Relaxed structures: amorphous SiO2/HfO2 with an oxide layer of 50% Al and 50% Sr

Each slab has the added oxide between SiO2 below and HfO2 above. Learned potentials melted, quenched and relaxed it. DFT then relaxed only its middle, for up to 12 steps.

A slab (Al4Hf24O106Si24Sr4), relaxed in r2SCAN:
162
Lattice="10.5 0 0 0 10.5 0 0 0 29" pbc="T T F"
O 2.17 0.05 5.343
O 9.89 1.242 5.302
O 4.675 0.869 5.368
O 7.197 1.579 5.545
O 4.207 8.718 5.704
O 5.341 3.475 5.823
Si 0.76 0.581 5.995
Si 3.661 10.243 5.972
Si 5.706 1.906 6.088
O 4.379 6.017 6.082
O 2.787 3.875 6.184
Si 8.631 1.666 6.295
Si 4.265 4.461 6.537
Si 4.683 7.5 6.694
O 0.191 9.733 6.702
O 1.183 1.843 6.92
O 8.65 3.185 6.884
O 0.354 4.46 6.853
O 6.298 7.531 6.956
Si 1.56 3.396 7.132
O 8.454 5.859 7.259
O 8.646 0.603 7.537
Si 9.352 4.511 7.488
O 3.704 10.429 7.598
O 5.608 1.663 7.705
Si 7.62 7.162 7.843
O 8.622 8.437 7.84
Si 9.533 9.768 7.844
O 3.813 7.754 8.05
O 4.452 4.374 8.161
Si 4.726 0.668 8.628
O 2.054 3.38 8.677
O 9.582 4.357 9.084
O 10.422 9.896 9.14
Si 3.576 3.427 9.232
O 6.992 6.815 9.292
O 3.996 1.856 9.497
O 1.947 6.787 9.546
Si 3.21 7.849 9.531
O 5.669 10.226 9.532
O 2.397 9.254 10.044
O 4.502 7.469 10.429
Si 0.809 9.605 10.424
Si 6.087 7.098 10.645
O 3.419 4.093 10.698
Si 10.03 4.239 10.666
O 8.035 0.168 10.897
Si 1.097 6.853 10.925
Si 6.495 10.085 10.957
O 10.406 5.78 11.092
O 0.216 8.217 11.059
O 0.851 3.398 11.153
O 6.771 8.504 11.195
O 0.238 0.274 11.405
O 8.737 3.889 11.588
O 6.426 6.021 11.739
Si 2.366 3.503 11.837
Si 9.213 0.308 12.028
O 2.246 6.922 12.031
O 5.618 0.217 12.123
O 3.023 2.131 12.38
Sr 8.574 7.193 12.587
O 6.446 2.84 12.689
O 8.906 1.661 12.845
Si 8.058 3.049 12.84
O 2.397 4.578 13.046
Hf 4.815 1.72 13.203
O 9.102 9.64 13.161
Si 2.3 6.153 13.471
Sr 5.539 5.199 13.881
O 1.056 0.154 14.082
O 0.835 6.489 14.083
O 8.219 3.741 14.29
O 3.536 6.642 14.346
O 6.998 7.192 14.347
Al 10.1 9.721 14.632
O 0.265 2.981 14.714
O 4.38 3.079 14.689
O 4.889 0.612 14.933
Si 0.718 1.47 14.961
O 9.543 8.253 15.418
Al 9.447 3.825 15.579
O 9.887 0.737 15.719
Sr 4.173 8.527 15.78
O 9.278 5.562 15.92
Hf 0.495 6.739 16.027
Hf 7.694 6.939 16.06
Sr 7.226 0.381 16.216
O 1.877 1.598 16.186
Hf 4.05 2.001 16.279
O 6.388 5.374 16.251
O 1.431 5.09 16.625
O 1.747 8.288 16.617
O 6.663 8.574 16.901
O 5.74 2.583 17.226
O 9.389 3.043 17.292
O 4.32 0.199 17.537
O 3.674 3.963 17.54
Hf 0.495 1.542 17.793
Si 2.144 4.465 17.929
O 4.779 6.907 17.895
O 10.141 7.279 17.926
Hf 5.652 4.832 17.98
O 9.918 10.232 17.989
Hf 0.952 8.883 18.347
O 1.3 3.208 18.52
O 7.303 6.385 18.465
Al 6.237 7.963 18.54
O 7.395 0.855 18.623
O 1.834 0.334 18.706
Al 6.163 2.036 18.838
O 2.195 5.649 19.036
O 7.054 3.584 19.122
Hf 9.025 3.457 19.307
Hf 3.742 10.347 19.38
Hf 8.955 6.982 19.487
O 2.538 8.553 19.485
O 7.644 8.627 19.494
Hf 3.646 6.815 19.564
Hf 8.727 10.289 19.579
O 9.895 1.682 19.796
O 5.044 8.674 19.804
O 4.946 1.473 19.936
O 9.792 5.159 19.886
O 5.007 5.327 19.936
O 10.171 8.67 20.04
O 3.706 3.407 21.621
O 8.957 3.401 21.617
O 3.699 6.916 21.625
O 8.951 6.911 21.617
O 3.697 10.414 21.622
O 8.948 10.411 21.615
O 0.985 3.408 21.809
O 6.234 3.409 21.809
O 0.977 6.91 21.816
O 6.226 6.911 21.818
O 0.975 10.412 21.816
O 6.225 10.41 21.817
Hf 5.113 1.661 22.104
Hf 10.363 1.66 22.101
Hf 5.117 5.158 22.105
Hf 10.368 5.156 22.1
Hf 5.111 8.662 22.11
Hf 10.362 8.661 22.102
Hf 2.45 3.408 23.203
Hf 7.702 3.406 23.2
Hf 2.448 6.911 23.206
Hf 7.701 6.909 23.202
Hf 2.446 10.412 23.206
Hf 7.698 10.409 23.202
O 1.299 1.664 23.631
O 3.741 1.661 23.578
O 6.551 1.662 23.63
O 8.991 1.655 23.575
O 1.304 5.158 23.629
O 3.745 5.16 23.574
O 6.557 5.157 23.63
O 8.996 5.155 23.568
O 1.299 8.661 23.629
O 3.74 8.666 23.582
O 6.552 8.66 23.632
O 8.992 8.661 23.572

A slab (Al4Hf24O106Si24Sr4), relaxed in r2SCAN:
162
Lattice="10.5 0 0 0 10.5 0 0 0 29" pbc="T T F"
O 8.114 7.74 5.449
O 2.688 8.373 5.352
O 5.634 8.903 5.391
O 8.917 5.226 5.684
O 0.233 7.231 5.673
O 9.83 2.774 5.896
O 2.514 5.866 6.021
O 7.098 3.295 6.1
Si 9.237 6.753 6.112
Si 4.132 8.754 6.053
O 1.936 1.716 6.172
Si 1.753 7.309 6.199
Si 7.04 8.724 6.196
O 4.945 4.82 6.342
O 4.581 2.198 6.361
Si 8.638 3.799 6.397
O 7.721 10.191 6.415
Si 0.407 1.832 6.723
O 3.812 10.216 6.661
O 10.269 0.332 6.768
Si 5.612 3.394 6.765
Si 3.354 1.25 6.873
Si 3.883 5.871 6.917
O 4.424 7.41 6.942
Si 8.854 0.055 7.527
O 9.16 6.843 7.735
O 6.888 8.104 7.717
O 1.863 7.658 7.819
O 8.757 3.938 8.024
O 0.353 2.418 8.262
O 3.043 1.366 8.441
O 8.46 1.379 8.377
O 5.71 3.415 8.37
O 3.432 5.638 8.472
Si 8.254 7.881 8.589
O 9.001 9.326 8.572
Si 9.342 2.672 8.855
Si 2.546 6.866 9.097
O 7.823 7.11 9.919
Si 3.313 1.44 10.04
Si 5.658 3.42 9.957
O 1.303 6.294 9.986
O 3.396 7.913 10.057
O 4.229 2.756 10.363
O 9.419 2.786 10.409
O 6.13 4.907 10.379
O 3.89 10.485 10.473
O 6.726 2.43 10.646
Si 6.885 6.226 10.93
O 1.998 1.684 10.99
Si 3.599 9.059 11.243
Si 0.77 6.147 11.497
O 5.784 7.152 11.567
O 10.398 4.779 11.703
Si 9.674 3.373 11.844
O 8.082 0.686 11.995
O 10.221 7.291 11.964
Si 7.233 2.033 12.111
O 7.951 5.873 12.121
O 2.331 9.042 12.241
Si 1.733 2.061 12.537
O 2.047 5.976 12.454
O 4.737 9.149 12.519
O 8.271 3.231 12.672
O 0.154 2.461 12.754
Si 8.909 6.943 12.883
O 7.999 8.387 12.93
O 2.602 3.342 13.002
Al 6.083 8.063 12.999
O 6.022 1.889 13.175
Al 8.33 10.13 13.297
O 1.882 0.857 13.604
Si 2.48 4.913 13.588
O 4.004 5.137 14.027
Hf 3.097 9.421 14.083
O 9.679 10.251 14.332
O 9.283 6.459 14.361
O 6.96 10.272 14.449
Si 5.871 0.975 14.541
O 6.162 7.267 14.529
O 4.365 0.431 14.7
O 1.487 4.806 14.85
Al 0.637 0.505 14.853
O 3.538 7.742 14.869
Sr 9.713 3.888 14.99
Al 4.701 6.429 15.021
Sr 3.661 3.068 15.556
O 1.541 9.642 15.564
O 6.094 2.079 15.741
Sr 8.601 8.367 15.674
O 0.578 1.913 15.862
O 5.041 5.328 16.39
Sr 1.119 5.871 17.182
O 10.063 3.85 17.371
O 2.496 0.743 17.615
O 2.385 3.774 17.565
O 2.527 7.739 17.62
Hf 1.416 9.394 17.62
O 7.705 0.467 17.664
Hf 6.448 2.125 17.742
O 7.309 4.062 17.665
O 7.621 7.506 17.665
O 5.201 0.405 17.772
Hf 0.923 2.28 17.85
Hf 6.235 5.895 17.846
O 5.177 7.734 17.764
O 10.246 8.178 17.792
O 0.018 0.32 18.177
Hf 6.28 9.308 18.3
O 4.79 2.635 18.776
Hf 8.915 4.112 19.064
Hf 3.709 0.652 19.181
Hf 3.431 4.118 19.244
O 4.821 5.65 19.204
O 10.058 5.765 19.156
Hf 8.979 7.389 19.196
Hf 3.685 7.546 19.196
Hf 8.927 0.714 19.266
O 10.066 2.435 19.435
O 7.537 2.264 19.598
O 2.348 9.414 19.583
O 2.351 2.3 19.715
O 7.562 5.838 19.651
O 2.372 5.865 19.666
O 4.915 9.336 19.707
O 7.868 9.316 19.676
O 3.522 0.578 21.33
O 8.772 0.58 21.329
O 3.518 4.088 21.327
O 8.769 4.08 21.33
O 3.524 7.58 21.328
O 8.773 7.583 21.327
O 0.996 0.582 21.525
O 6.246 0.581 21.521
O 0.993 4.081 21.525
O 6.243 4.082 21.524
O 0.999 7.583 21.519
O 6.248 7.583 21.526
Hf 2.109 2.332 21.814
Hf 7.36 2.332 21.813
Hf 2.111 5.833 21.811
Hf 7.36 5.832 21.813
Hf 2.115 9.333 21.813
Hf 7.364 9.332 21.814
Hf 4.78 0.58 22.911
Hf 10.027 0.579 22.913
Hf 4.772 4.082 22.911
Hf 10.023 4.08 22.913
Hf 4.777 7.582 22.913
Hf 10.03 7.582 22.909
O 0.672 2.331 23.34
O 3.483 2.337 23.282
O 5.923 2.33 23.336
O 8.732 2.333 23.286
O 0.673 5.832 23.334
O 3.48 5.835 23.288
O 5.922 5.83 23.338
O 8.733 5.835 23.284
O 0.679 9.33 23.336
O 3.488 9.331 23.287
O 5.929 9.333 23.339
O 8.739 9.333 23.287

A slab (Al4Hf24O106Si24Sr4), relaxed in r2SCAN:
162
Lattice="10.5 0 0 0 10.5 0 0 0 29" pbc="T T F"
O 8.064 9.692 5.245
O 6.904 7.275 5.486
O 8.141 2.042 5.686
O 1.143 9.414 5.75
O 1.685 6.778 5.756
O 9.667 7.594 5.761
O 4.306 6.373 5.883
Si 8.178 8.204 5.95
O 1.596 1.596 6.064
O 2.412 4.269 6.124
Si 8.206 0.493 6.24
Si 0.683 7.931 6.284
O 10.346 3.455 6.439
Si 2.838 5.842 6.41
Si 5.647 7.048 6.538
Si 0.858 0.258 6.632
Si 1.409 3.101 6.697
O 9.749 0.4 6.754
Si 8.802 3.103 6.763
O 8.108 4.556 6.938
O 6.993 0.261 7.335
O 5.395 8.51 7.268
O 7.948 8.412 7.571
O 6.148 6.028 7.687
O 0.767 7.976 7.914
O 2.857 6.079 8.004
Si 6.639 9.309 8.003
O 8.52 2.298 8.159
O 1.36 10.481 8.155
O 1.627 2.932 8.284
Si 7.375 5.182 8.255
Si 0.899 9.18 9.005
O 6.852 3.969 9.189
O 8.152 6.109 9.337
Si 7.601 2.572 9.486
Si 3.048 5.495 9.48
O 6.403 9.261 9.541
O 3.618 3.942 9.557
Si 2.047 3.466 9.726
O 9.956 9.383 9.742
O 6.549 1.412 9.847
O 1.541 5.028 9.982
O 2.194 9.173 10.163
O 3.873 6.487 10.363
Si 6.306 10.487 10.571
O 8.491 2.754 10.836
O 1.598 2.542 10.945
Si 7.747 6.501 10.87
O 4.736 10.464 10.98
O 6.24 6.991 11.139
Si 9.173 9.222 11.182
O 8.737 7.67 11.326
Si 3.334 9.603 11.324
O 7.7 10.16 11.436
Si 4.705 6.884 11.684
O 8.038 5.234 11.852
O 3.993 8.302 12.05
Si 8.679 3.784 12.07
O 10.265 3.964 12.247
Si 1.089 3.033 12.427
O 10.091 9.634 12.372
O 2.692 0.06 12.459
O 4.645 5.891 12.911
O 0.706 1.603 13.158
O 2.168 3.852 13.255
O 8.045 3.112 13.418
Sr 8.855 0.536 13.626
Si 1.882 0.587 13.742
Sr 10.376 6.307 14.442
Al 4.961 5.564 14.57
O 1.373 9.859 14.644
O 6.623 4.973 14.793
O 2.633 1.563 14.875
Si 7.357 3.539 14.889
O 0.072 3.828 14.988
O 6.246 2.357 15.184
Hf 2.017 3.799 15.294
O 9.334 8.765 15.299
O 4.097 4.221 15.377
O 4.434 7.045 15.45
O 4.182 9.887 15.467
O 9.816 0.997 15.804
O 1.931 5.776 15.786
O 6.542 8.65 15.786
Si 4.939 8.543 15.915
O 8.34 3.289 16.125
Al 3.196 0.601 16.295
Al 10 2.716 16.326
Al 5.112 3.14 16.285
Hf 0.241 9.771 16.27
O 9.119 6.273 16.365
Hf 8.177 7.862 16.761
Sr 7.481 0.75 16.931
O 1.214 2.945 17.039
O 4.327 1.739 17.129
Hf 2.788 6.812 17.274
O 1.302 8.216 17.289
O 1.86 0.294 17.489
O 4.376 8.403 17.454
O 5.743 3.913 17.699
O 9.342 9.232 17.915
O 9.586 2.087 18.135
O 4.199 5.811 18.442
O 7.687 6.862 18.549
O 1.713 5.744 18.634
O 6.733 9.33 18.585
Sr 9.803 5.503 18.65
O 6.805 1.817 18.848
Hf 1.098 2.088 18.915
Hf 4.91 2.237 19.082
Hf 6.334 5.402 19.076
O 2.875 3.09 19.274
Hf 4.863 8.921 19.337
Hf 1.199 8.984 19.26
O 2.937 8.173 19.457
O 7.868 4.234 19.555
Hf 8.475 2.341 19.81
Hf 3.048 5.015 19.831
Hf 8.322 8.993 19.764
O 0.718 0.335 19.915
O 4.759 0.367 19.941
O 0.06 3.483 20.012
O 10.282 7.724 19.957
O 5.088 4.002 20.12
O 5.553 7.228 20.099
O 8.572 0.308 20.191
O 1.557 2.079 21.64
O 6.812 2.075 21.649
O 1.561 5.574 21.64
O 6.812 5.569 21.645
O 1.557 9.072 21.64
O 6.806 9.078 21.647
O 4.282 2.075 21.834
O 9.533 2.079 21.845
O 4.285 5.575 21.842
O 9.533 5.578 21.837
O 4.28 9.078 21.842
O 9.526 9.075 21.832
Hf 0.142 0.325 22.12
Hf 5.397 0.327 22.131
Hf 0.147 3.829 22.126
Hf 5.399 3.824 22.128
Hf 0.146 7.328 22.122
Hf 5.395 7.326 22.128
Hf 2.809 2.074 23.224
Hf 8.06 2.076 23.235
Hf 2.809 5.574 23.228
Hf 8.062 5.575 23.23
Hf 2.806 9.075 23.227
Hf 8.06 9.074 23.229
O 1.51 0.325 23.593
O 6.763 0.329 23.608
O 9.205 0.321 23.648
O 1.511 3.83 23.603
O 3.953 3.821 23.647
O 6.763 3.825 23.606
O 1.513 7.327 23.597
O 6.766 7.325 23.599
O 9.208 7.328 23.65
O 3.951 0.329 23.652
O 9.207 3.83 23.653
O 3.954 7.324 23.653

A slab (Al4Hf24O106Si24Sr4), relaxed in r2SCAN:
162
Lattice="10.5 0 0 0 10.5 0 0 0 29" pbc="T T F"
O 3.106 8.949 5.456
O 0.48 10.253 5.485
O 5.95 8.423 5.608
O 4.925 0.256 5.937
O 8.492 9.428 6.044
Si 4.584 9.181 6.134
O 8.967 1.576 6.186
Si 1.683 9.349 6.179
O 7.892 6.78 6.282
Si 9.61 0.079 6.364
Si 7.364 8.308 6.452
O 0.907 7.991 6.573
O 6.48 2.259 6.7
O 8.209 4.13 6.876
O 10.202 5.732 6.995
Si 5.309 1.259 7.141
Si 8.014 2.541 7.108
Si 8.597 5.654 7.226
O 3.987 2.076 7.51
O 2.145 10.183 7.491
Si 0.682 6.831 7.651
O 4.511 8.769 7.728
O 10.131 0.107 7.921
O 2.105 6.207 8.023
O 7.072 8.589 8.035
O 5.833 0.377 8.404
Si 1.116 0.447 8.485
O 1.533 2.036 8.47
O 8.243 2.182 8.68
Si 3.064 2.583 8.708
Si 5.747 9.278 8.674
O 3.358 4.165 8.775
O 8.265 6.064 8.776
O 0.012 7.313 9.056
Si 2.675 5.5 9.342
Si 9.11 7.053 9.803
O 1.353 10.324 9.905
O 3.74 6.43 10.096
O 5.471 8.577 10.073
Si 8.067 1.587 10.242
O 3.373 2.046 10.247
O 1.383 4.957 10.173
O 8.629 8.433 10.529
O 9.181 0.459 10.675
O 6.669 0.952 10.832
Si 4.364 7.727 10.901
O 3.031 8.679 10.995
O 8.332 2.879 11.147
O 9.621 6.208 11.059
Si 1.849 9.731 11.298
Si 0.468 5.423 11.395
Si 9.309 9.56 11.519
Si 3.197 1.892 11.86
O 7.42 5.17 11.866
O 0.397 9.233 11.923
O 5.214 6.913 12.075
O 2.29 0.537 12.2
Si 5.894 0.562 12.245
Si 8.546 4.02 12.223
O 10.226 4.198 12.173
O 1.438 6.25 12.338
O 4.662 1.621 12.492
O 5.412 9.591 12.489
O 2.624 3.135 12.749
Si 6.078 5.642 12.688
O 5.158 4.36 12.916
O 8.603 9.625 12.993
O 2.813 8.304 13.502
O 6.822 0.982 13.556
Si 2.123 6.904 13.669
O 8.424 3.734 13.806
Al 3.705 4.129 13.795
O 6.628 6.152 14.142
O 3.063 5.7 14.2
Si 7.923 10.455 14.256
Sr 5.06 8.224 14.447
Sr 0.644 4.325 14.471
O 0.902 7.045 14.69
Sr 1.352 9.882 14.675
O 8.961 1.003 14.898
Al 7.798 5.075 14.896
O 9.315 5.744 15.332
O 3.551 3.437 15.436
O 7.091 9.577 15.358
Sr 5.068 1.349 15.508
O 3.529 9.956 15.728
Al 8.562 2.489 15.766
O 7.155 3.765 15.886
O 10.153 3.104 16.208
O 10.243 9.006 16.162
Hf 10.353 7.114 16.366
O 1.447 5.282 17.245
O 8.278 7.375 17.182
O 2.04 7.761 17.24
O 5.108 7.949 17.267
O 7.878 2.035 17.352
Hf 3.45 4.131 17.351
O 5.188 5.224 17.481
Hf 6.983 9.001 17.523
O 5.385 10.471 17.545
Hf 3.421 9.245 17.566
O 1.457 10.36 17.627
O 4.854 2.69 17.799
O 8.681 10.074 17.836
Al 10.365 9.463 17.922
Hf 6.772 3.842 17.958
Hf 0.068 3.915 17.989
O 8.672 4.756 17.956
O 2.048 2.864 18.155
O 10.373 7.709 18.592
Hf 8.539 6.499 19.023
Hf 1.785 6.675 18.971
Hf 5.12 6.684 18.981
Hf 1.506 1.187 19.105
Hf 5.307 1.191 19.12
Hf 8.512 1.167 19.082
O 10.226 2.343 19.151
O 6.871 7.778 19.209
O 3.326 5.251 19.308
O 3.451 7.867 19.339
O 3.402 0.275 19.396
O 6.869 2.509 19.506
O 6.784 5.275 19.528
O 0.031 5.338 19.554
O 6.866 10.425 19.578
O 10.386 10.38 19.575
O 1.624 1.165 21.191
O 5.125 1.165 21.195
O 8.625 1.166 21.194
O 1.626 6.417 21.2
O 5.125 6.413 21.198
O 8.629 6.417 21.197
O 1.629 3.889 21.39
O 5.127 3.886 21.391
O 8.628 3.889 21.395
O 1.628 9.138 21.393
O 5.128 9.136 21.389
O 8.627 9.138 21.391
Hf 3.378 5.003 21.68
Hf 6.878 5.001 21.679
Hf 10.378 5.004 21.682
Hf 3.379 10.25 21.675
Hf 6.879 10.252 21.678
Hf 10.376 10.252 21.676
Hf 1.627 2.414 22.777
Hf 5.127 2.414 22.781
Hf 8.627 2.414 22.78
Hf 1.626 7.667 22.785
Hf 5.127 7.665 22.781
Hf 8.627 7.666 22.782
O 3.377 1.119 23.145
O 10.377 1.119 23.148
O 6.878 1.118 23.152
O 3.377 3.56 23.205
O 6.876 3.56 23.206
O 10.38 3.56 23.204
O 3.379 6.369 23.153
O 6.878 6.37 23.151
O 10.376 6.371 23.156
O 3.378 8.811 23.205
O 6.875 8.811 23.206
O 10.377 8.813 23.204

A slab (Al4Hf24O106Si24Sr4), relaxed in r2SCAN:
162
Lattice="10.5 0 0 0 10.5 0 0 0 29" pbc="T T F"
O 5.563 3.87 5.318
O 8.309 4.967 5.332
O 2.836 3.386 5.553
O 0.028 6.51 5.592
O 0.514 9.245 5.708
O 0.252 3.848 5.816
O 1.137 1.319 6.01
Si 7.028 4.199 6.02
Si 9.777 5.136 6.054
O 6.629 0.207 6.213
O 9.182 0.542 6.231
O 7.637 2.713 6.228
Si 4.324 3.213 6.194
O 4.456 1.588 6.323
Si 1.472 2.885 6.289
Si 0.607 7.782 6.422
O 4.326 9.26 6.372
Si 0.201 0.11 6.543
Si 7.81 1.194 6.728
O 2.194 7.564 6.74
Si 5.103 0.162 6.764
O 6.644 5.121 7.315
Si 3.623 8.075 7.311
O 4.559 6.758 7.524
O 4.365 4.037 7.617
O 9.522 5.233 7.641
O 10.154 7.907 7.745
O 1.792 2.909 7.88
Si 5.218 5.362 8.083
O 0.399 10.289 8.164
O 7.838 1.337 8.33
O 5.194 0.178 8.372
O 3.38 8.829 8.736
Si 10.381 8.952 8.977
Si 9.366 4.769 9.159
O 8.092 3.806 9.398
Si 1.503 3.097 9.463
O 0.136 3.918 9.605
O 5.605 5.536 9.61
Si 4.376 9.901 9.556
Si 7.777 2.226 9.681
O 9.006 9.179 9.815
O 9.414 6.095 10.109
O 0.814 8.105 10.053
O 2.609 4.019 10.231
O 1.165 1.71 10.266
O 5.573 9.08 10.36
O 8.978 1.53 10.488
O 3.497 0.168 10.592
O 6.461 2.218 10.642
Si 0.062 6.896 10.918
Si 10.39 1.378 11.2
Si 5.439 5.828 11.179
O 3.835 6.154 11.329
Si 9.098 9.22 11.437
Si 2.609 5.085 11.479
O 1.198 5.929 11.491
O 10.316 10.302 11.741
O 6.294 7.067 11.775
Si 6.07 8.702 11.845
O 5.933 4.509 11.94
O 9.722 7.791 12.033
Si 6.269 2.921 12.131
O 7.639 9.307 12.131
Sr 2.6 9.279 12.206
O 10.391 2.329 12.483
O 7.72 2.766 12.841
O 2.783 4.371 12.886
O 5.079 2.394 13.077
O 5.113 9.11 13.053
Si 9.145 2.43 13.54
O 1.757 7.579 13.805
Al 3.912 3.429 13.908
O 9.032 0.991 14.304
O 9.606 3.687 14.431
Sr 8.674 7.827 14.634
O 2.574 2.62 14.718
O 2.082 10.069 14.816
O 4.697 4.671 14.939
Sr 1.359 4.93 14.902
O 7.732 5.556 14.874
Si 1.774 8.436 15.15
Sr 4.851 9.725 15.425
Al 2.042 1.216 15.602
Al 8.617 4.304 15.792
Hf 6.025 5.772 15.881
O 0.343 8.135 15.895
Al 9.279 0.976 16.025
O 6.651 7.797 16.023
O 3.079 7.959 16.059
O 0.42 1.675 16.334
O 8.288 2.472 16.441
O 10.029 4.764 16.746
O 3.344 1.218 16.799
O 9.123 9.972 16.924
O 7.36 4.804 17.232
O 1.944 4.163 17.711
O 5.176 6.481 17.663
Hf 0.051 3.155 17.815
O 4.985 9.099 17.831
O 1.752 9.54 17.787
O 5.053 3.682 17.907
Hf 10.317 8.586 17.891
Hf 6.986 2.84 18.041
Hf 3.182 8.007 18.108
Hf 3.317 2.63 18.187
O 8.8 7.202 18.243
Hf 6.766 7.876 18.191
O 6.21 1.093 18.25
O 1.299 7.039 18.347
O 8.831 3.171 18.838
O 1.277 1.959 18.899
Hf 8.496 5.264 19.269
Hf 5.116 5.242 19.36
Hf 1.823 5.41 19.392
Hf 5.169 10.394 19.394
Hf 1.747 0.122 19.474
O 3.525 6.559 19.527
O 3.623 1.246 19.575
O 6.803 6.439 19.6
O 10.465 4.687 19.676
O 6.804 3.968 19.836
O 3.349 9.236 19.838
O 6.756 9.156 19.765
O 0.076 9.4 19.752
O 3.396 4.037 19.884
O 1.661 5.225 21.517
O 5.16 5.224 21.517
O 8.663 5.229 21.523
O 1.652 10.475 21.503
O 5.157 10.472 21.503
O 8.656 10.476 21.504
O 1.656 2.698 21.708
O 5.159 2.697 21.705
O 8.659 2.701 21.712
O 1.661 7.945 21.7
O 5.159 7.943 21.701
O 8.66 7.948 21.709
Hf 3.409 3.813 21.997
Hf 6.909 3.815 22.002
Hf 10.409 3.816 22.004
Hf 3.41 9.062 21.983
Hf 6.908 9.061 21.987
Hf 10.411 9.063 21.985
Hf 1.656 1.223 23.091
Hf 5.157 1.223 23.09
Hf 8.656 1.223 23.093
Hf 1.662 6.479 23.098
Hf 5.16 6.477 23.099
Hf 8.662 6.48 23.105
O 3.407 2.371 23.52
O 6.906 2.37 23.524
O 10.407 2.37 23.526
O 3.412 5.182 23.472
O 6.91 5.182 23.477
O 10.417 5.183 23.48
O 3.41 7.627 23.519
O 6.908 7.625 23.52
O 10.414 7.626 23.519
O 3.407 10.43 23.455
O 6.906 10.429 23.459
O 10.404 10.428 23.46

A slab (Al4Hf24O106Si24Sr4), relaxed in r2SCAN:
162
Lattice="10.5 0 0 0 10.5 0 0 0 29" pbc="T T F"
O 8.124 0.929 5.34
O 9.106 3.44 5.541
O 7.974 6.078 5.484
O 0.269 1.223 5.612
O 7.489 8.835 5.557
O 5.513 0.102 5.654
Si 9.298 1.867 5.978
Si 7.098 10.354 6.002
O 2.879 0.58 6.152
O 4.642 2.486 6.245
Si 7.268 7.373 6.238
Si 8.251 4.642 6.263
O 5.643 7.14 6.277
O 1.047 9.253 6.417
Si 1.318 0.357 6.533
Si 4.408 0.924 6.537
O 6.774 4.021 6.463
O 4.247 4.987 6.5
O 2.831 7.26 6.596
Si 5.257 3.793 6.931
Si 4.265 6.544 6.92
Si 1.547 7.996 7.323
O 7.22 0.104 7.614
O 9.171 1.807 7.599
O 0.276 7.023 7.606
O 9.016 5.047 7.652
O 8.074 7.434 7.671
O 4.71 0.629 8.127
O 1.049 0.831 8.07
Si 9.333 6.546 8.226
O 5.75 8.758 8.43
O 5.366 3.629 8.544
O 4.401 6.579 8.542
O 2.059 8.61 8.731
Si 6.03 10.327 8.668
Si 10.263 1.562 8.751
O 2.837 3.448 9.104
O 0.231 2.909 9.453
Si 5.133 7.668 9.48
O 9.51 0.528 9.762
O 9.509 6.606 9.831
Si 4.366 3.69 9.866
O 6.372 0.209 10.149
Si 1.614 3.283 10.185
Si 2.412 8.61 10.264
O 3.969 8.27 10.443
O 6.309 7.27 10.545
O 4.182 5.119 10.709
O 1.438 7.467 10.816
O 1.237 4.607 11.01
Si 10.339 7.325 11.023
O 2.173 10.025 10.973
O 4.906 2.743 11.091
O 9.777 8.809 11.187
Si 9.479 10.382 11.235
O 2.043 2.14 11.255
Si 6.514 0.003 11.715
Si 1.691 0.72 11.945
O 8.091 10.463 12.041
O 0.055 0.725 12.079
Si 6.173 7.614 12.146
Si 4.007 5.441 12.311
O 5.68 9.203 12.257
O 10.359 6.422 12.375
Si 1.082 5.285 12.47
O 5.999 1.179 12.585
O 4.994 6.675 12.746
Si 5.249 2.706 12.822
O 2.535 5.976 12.764
O 4.285 4.097 13.142
O 7.47 7.616 13.062
O 2.162 0.579 13.437
O 6.675 3.334 13.454
O 0.583 4.391 13.664
O 4.457 1.835 14.1
Sr 3.837 9.741 14.278
Sr 0.451 2.172 14.429
O 9.534 0.361 14.805
Sr 7.363 1.15 14.849
Al 7.327 7.594 14.832
Al 6.99 4.224 14.946
O 7.449 5.878 15.047
Sr 9.905 5.824 15.167
O 5.879 8.516 15.414
Al 10.244 9.473 15.42
Al 3.993 2.73 15.482
O 1.404 8.803 15.47
O 8.536 3.412 15.561
O 8.911 8.252 15.551
O 2.307 3.094 15.73
O 5.489 3.664 15.815
O 4.186 1.695 17.04
O 0.116 2.067 17.308
O 0.141 4.615 17.325
O 3.684 9.421 17.269
O 10.471 9.851 17.303
O 7.171 1.988 17.394
O 0.049 7.3 17.44
O 7.256 7.296 17.445
Hf 5.637 8.592 17.433
O 7.261 9.851 17.419
Hf 1.737 8.616 17.465
Hf 8.878 3.23 17.602
Hf 1.774 3.313 17.606
O 7.194 4.528 17.605
O 3.672 4.279 17.663
Hf 5.541 3.24 17.831
Hf 8.869 8.439 17.819
O 2.2 6.959 18.527
O 5.166 6.969 18.617
Hf 3.776 0.556 18.763
Hf 0.163 0.704 18.886
O 2.065 1.737 18.891
Hf 0.135 5.883 18.934
Hf 7.194 0.668 18.965
Hf 3.66 5.71 19.015
Hf 7.142 5.931 18.959
O 8.937 1.792 19.167
O 1.838 9.747 19.242
O 5.394 1.762 19.277
O 8.903 7.033 19.309
O 5.443 9.729 19.289
O 9.008 4.524 19.359
O 1.801 4.551 19.42
O 8.949 9.776 19.413
O 5.476 4.563 19.477
O 0.173 0.417 21.057
O 3.672 0.424 21.053
O 7.173 0.424 21.056
O 0.176 5.667 21.061
O 3.673 5.675 21.058
O 7.172 5.677 21.061
O 7.177 3.151 21.249
O 0.173 8.391 21.242
O 0.175 3.141 21.251
O 3.674 3.149 21.254
O 3.674 8.398 21.256
O 7.173 8.398 21.254
Hf 1.923 4.263 21.543
Hf 5.425 4.267 21.539
Hf 8.927 4.265 21.542
Hf 1.922 9.511 21.535
Hf 5.423 9.515 21.541
Hf 8.924 9.513 21.536
Hf 0.173 1.674 22.642
Hf 3.672 1.676 22.639
Hf 7.174 1.68 22.638
Hf 0.173 6.928 22.64
Hf 3.673 6.926 22.645
Hf 7.173 6.93 22.645
O 1.922 0.381 23.007
O 5.42 0.386 23.01
O 8.922 0.384 23.009
O 1.926 5.634 23.015
O 5.421 5.636 23.013
O 8.924 5.636 23.014
O 1.921 2.823 23.072
O 5.426 2.827 23.064
O 8.924 2.826 23.069
O 1.918 8.076 23.066
O 5.424 8.078 23.073
O 8.927 8.078 23.065
